Relaxed surfaces of BaMgZn4 (P6/mmm)

Miller indices refer to the conventional cell with roughly a = 4.5 Å, c = 7.1 Å. A slab's termination, or an adsorbate's site, needn't be the most stable one. Unless it was free, the lattice is the bulk crystal's, which may come from another functional.

A (0001) slab (4 Ba, 4 Mg and 16 Zn atoms), relaxed in r2SCAN:
24
Lattice="4.4053 0 0 0 7.6301 0 0 0 31.5569" pbc="T T F"
Ba 0 0 8.207
Zn 2.203 1.275 10.43
Zn 2.203 6.355 10.43
Zn 0 2.54 10.534
Zn 0 5.091 10.534
Mg 2.203 3.815 11.792
Mg 0 0 11.884
Zn 2.203 1.279 13.189
Zn 2.203 6.351 13.189
Zn 0 2.554 13.301
Zn 0 5.076 13.301
Ba 0 0 15.767
Ba 2.203 3.815 15.789
Zn 2.203 1.261 18.256
Zn 2.203 6.369 18.256
Zn 0 2.536 18.368
Zn 0 5.095 18.368
Mg 2.203 3.815 19.673
Mg 0 0 19.765
Zn 2.203 1.275 21.022
Zn 2.203 6.355 21.022
Zn 0 2.54 21.127
Zn 0 5.09 21.127
Ba 2.203 3.815 23.35

A (0001) slab (2 Ba, 2 Mg and 8 Zn atoms), relaxed in r2SCAN with the first 4 atoms held:
12
Lattice="4.4053 0 0 -2.2026 3.8151 0 0 0 29.0085" pbc="T T F"
Ba 0 0 13.23
Zn 2.203 1.272 15.778
Zn 0 2.543 15.778
Mg 0 0 17.169
Zn 2.203 1.272 8.038
Zn 0 2.543 8.038
Mg 0 0 9.276
Zn 2.203 1.272 10.751
Zn 0 2.543 10.751
Zn 2.203 1.272 18.562
Zn 0 2.543 18.562
Ba 0 0 20.923

A (10-13) slab (10 Ba, 10 Mg and 40 Zn atoms), relaxed in r2SCAN:
60
Lattice="8.8105 0 0 2.2026 13.8947 0 0 0 26.6159" pbc="T T F"
Ba 8.806 0.52 8.001
Zn 4.405 3.64 8.772
Zn 8.811 3.694 8.817
Mg 2.209 5.397 9.028
Mg 6.601 5.388 9.025
Zn 2.206 8.314 8.984
Zn 6.605 8.258 9.016
Zn 2.204 2.614 9.364
Zn 6.607 2.617 9.369
Zn 4.398 7.138 9.41
Zn 8.819 7.14 9.425
Ba 4.444 10.872 10.034
Ba 8.772 10.865 10.034
Zn 2.205 0.444 10.689
Zn 6.604 0.446 10.693
Zn 4.406 5.105 10.969
Zn 8.811 5.116 10.974
Mg 4.405 2.199 11.216
Mg 8.811 2.239 11.273
Zn 2.202 13.252 11.352
Zn 6.607 13.297 11.462
Zn 2.206 4.067 11.683
Zn 6.605 4.067 11.689
Ba 2.209 7.632 12.173
Ba 6.603 7.624 12.179
Zn 2.204 11.162 12.792
Zn 6.608 11.196 12.864
Zn 2.211 1.957 13.087
Zn 6.599 1.957 13.094
Mg 4.405 12.986 13.308
Mg 8.811 12.986 13.308
Zn 4.397 10.12 13.529
Zn 8.819 10.119 13.522
Zn 4.404 0.915 13.824
Zn 8.81 0.881 13.752
Ba 4.399 4.445 14.443
Ba 8.815 4.452 14.436
Zn 4.402 8.01 14.933
Zn 8.813 8.01 14.927
Zn 2.203 12.675 15.154
Mg 6.608 9.838 15.343
Zn 6.608 12.719 15.264
Mg 2.203 9.878 15.4
Zn 2.202 6.972 15.647
Zn 6.608 6.961 15.642
Zn 4.403 11.633 15.927
Zn 8.815 11.631 15.923
Ba 2.164 1.205 16.582
Ba 6.647 1.212 16.582
Zn 2.21 4.939 17.206
Zn 6.6 4.937 17.191
Zn 8.812 9.459 17.247
Zn 4.404 9.462 17.252
Zn 4.402 3.763 17.632
Zn 8.814 3.819 17.599
Mg 4.399 6.68 17.588
Mg 8.817 6.689 17.591
Zn 2.203 8.437 17.844
Zn 6.607 8.383 17.799
Ba 6.613 11.557 18.615
